Relaxed structures: Pmc21 AlInN2(010) [wurtzite (10-10)] on Pna21 ZnGeN2(100)

2 cells of AlInN2(010) on 1 of ZnGeN2(100), with [001] along [001]; the film is strained by −2.4% and −3.5% in the plane and +2.3% along its normal. The learned potential PET-MAD placed the film on the substrate, for up to three pairs of terminations. DFT then relaxed up to 6 Å on each side of the interface, with the rest of the substrate held and the rest of the film rigid, and the same atoms of each slab alone.

The interface (16 Al, 14 Ge, 16 In, 60 N and 14 Zn atoms), relaxed in r2SCAN+rVV10:
120
Lattice="5.1819 0 0 0 6.4198 0 0 0 53.76" pbc="T T F"
N 0.556 5.563 6.546
N 0.737 2.501 6.802
Zn 2.41 5.635 6.836
Ge 2.469 2.46 7.04
Zn 0.003 0.76 7.441
N 3.352 3.975 7.39
Ge 0.045 4.108 7.425
N 3.174 0.903 7.638
N 0.545 4.095 9.281
Zn 2.57 4.026 9.423
N 0.734 0.711 9.472
Ge 2.581 0.788 9.456
Ge 0.023 5.604 10.228
N 3.335 5.7 10.184
N 3.155 2.316 10.346
Zn 0.009 2.415 10.261
N 0.561 5.519 12.011
Ge 2.591 2.406 12.123
Zn 2.595 5.623 12.089
N 0.731 2.501 12.181
N 3.322 3.919 12.902
Zn 0.004 0.797 12.994
Ge 0 4.014 12.96
N 3.152 0.901 13.072
N 0.561 4.111 14.731
Ge 2.591 0.804 14.843
Zn 2.595 4.007 14.808
N 0.731 0.709 14.901
N 3.322 5.711 15.621
Zn 0.004 2.413 15.714
Ge 0 5.616 15.679
N 3.152 2.309 15.791
N 0.561 5.519 17.45
Zn 2.595 5.623 17.528
Ge 2.591 2.406 17.562
N 0.731 2.501 17.621
N 3.322 3.919 18.341
Zn 0.004 0.797 18.433
Ge 0 4.014 18.399
N 3.152 0.901 18.511
Zn 2.585 4.018 20.223
N 0.557 4.109 20.174
Ge 2.592 0.808 20.274
N 0.732 0.7 20.356
N 3.326 5.707 21.033
Ge 5.18 5.606 21.133
N 3.146 2.335 21.192
Zn 5.179 2.409 21.152
N 0.552 5.499 22.925
Zn 2.582 5.62 22.91
Ge 2.582 2.366 22.955
N 0.726 2.499 23.06
N 3.162 0.868 23.808
N 3.313 3.904 23.773
Zn 5.162 0.795 23.911
Ge 0.004 3.99 23.863
N 0.427 4.044 25.722
In 2.562 0.826 25.819
In 2.594 4.022 25.807
N 0.438 0.814 25.874
Al 5.151 2.398 26.737
Al 5.15 5.661 26.74
N 3.311 5.621 26.946
N 3.318 2.438 26.968
N 0.721 2.441 28.451
N 0.717 5.616 28.454
Al 2.562 5.629 28.646
Al 2.564 2.43 28.653
In 0.006 0.819 29.614
N 3.03 0.817 29.555
N 3.029 4.031 29.565
In 5.178 4.027 29.634
N 0.436 0.814 31.745
In 2.586 0.821 31.659
N 0.436 4.024 31.745
In 2.586 4.031 31.659
Al 5.145 2.421 32.657
Al 5.145 5.631 32.657
N 3.297 2.431 32.822
N 3.297 5.641 32.822
N 0.707 2.429 34.363
N 0.707 5.639 34.363
Al 2.555 2.421 34.529
Al 2.555 5.631 34.529
N 3.027 0.814 35.441
N 3.027 4.024 35.441
In 5.177 0.819 35.528
In 5.177 4.029 35.528
N 0.436 0.814 37.642
In 2.586 0.821 37.555
N 0.436 4.024 37.642
In 2.586 4.031 37.555
Al 5.145 2.421 38.554
Al 5.145 5.631 38.554
N 3.297 2.431 38.719
N 3.297 5.641 38.719
N 0.707 2.429 40.259
N 0.707 5.639 40.259
Al 2.555 2.421 40.425
Al 2.555 5.631 40.425
N 3.027 0.814 41.338
N 3.027 4.024 41.338
In 5.177 0.819 41.425
In 5.177 4.029 41.425
N 0.446 0.818 43.523
In 2.598 0.816 43.453
N 0.446 4.027 43.523
In 2.598 4.026 43.453
Al 5.143 2.422 44.4
Al 5.143 5.632 44.4
N 3.303 2.422 44.614
N 3.303 5.632 44.614
N 0.723 2.421 46.13
N 0.723 5.631 46.13
Al 2.566 2.421 46.379
Al 2.566 5.631 46.379
In 5.034 0.816 47.135
In 5.034 4.026 47.135
N 2.994 0.815 47.238
N 2.994 4.025 47.238

The strained slab of Pmc21 AlInN2(010) [wurtzite (10-10)] alone (16 Al, 16 In and 32 N atoms), relaxed in r2SCAN+rVV10:
64
Lattice="5.1819 0 0 0 6.4198 0 0 0 34.56" pbc="T T F"
N 0.41 0.82 6.579
N 0.41 4.03 6.579
In 2.455 0.82 6.671
In 2.455 4.03 6.671
Al 5.165 2.425 7.427
Al 5.165 5.635 7.427
N 3.323 2.425 7.683
N 3.323 5.635 7.683
N 0.72 2.425 9.196
N 0.72 5.635 9.195
Al 2.558 2.425 9.408
Al 2.558 5.635 9.408
N 3.041 0.821 10.292
N 3.041 4.03 10.292
In 0.014 0.82 10.357
In 0.014 4.029 10.357
In 2.593 0.823 12.396
In 2.593 4.033 12.396
N 0.444 0.816 12.483
N 0.444 4.026 12.483
Al 5.153 2.424 13.395
Al 5.153 5.633 13.395
N 3.305 2.433 13.56
N 3.305 5.643 13.56
N 0.715 2.431 15.1
N 0.715 5.641 15.1
Al 2.562 2.423 15.267
Al 2.562 5.633 15.267
N 3.034 0.816 16.179
N 3.034 4.026 16.179
In 0.003 0.821 16.266
In 0.003 4.031 16.266
In 2.593 0.823 18.293
In 2.593 4.033 18.293
N 0.444 0.816 18.379
N 0.444 4.026 18.379
Al 5.153 2.424 19.291
Al 5.153 5.633 19.291
N 3.305 2.433 19.456
N 3.305 5.643 19.456
N 0.715 2.431 20.997
N 0.715 5.641 20.997
Al 2.562 2.423 21.163
Al 2.562 5.633 21.163
N 3.034 0.816 22.075
N 3.034 4.026 22.075
In 0.003 0.821 22.162
In 0.003 4.031 22.162
In 2.605 0.818 24.191
In 2.605 4.028 24.191
N 0.453 0.82 24.261
N 0.453 4.03 24.261
Al 5.151 2.425 25.138
Al 5.151 5.634 25.138
N 3.311 2.424 25.352
N 3.311 5.634 25.352
N 0.73 2.423 26.867
N 0.73 5.633 26.867
Al 2.574 2.423 27.116
Al 2.574 5.633 27.116
In 5.041 0.819 27.873
In 5.041 4.028 27.873
N 3.001 0.817 27.975
N 3.001 4.027 27.975
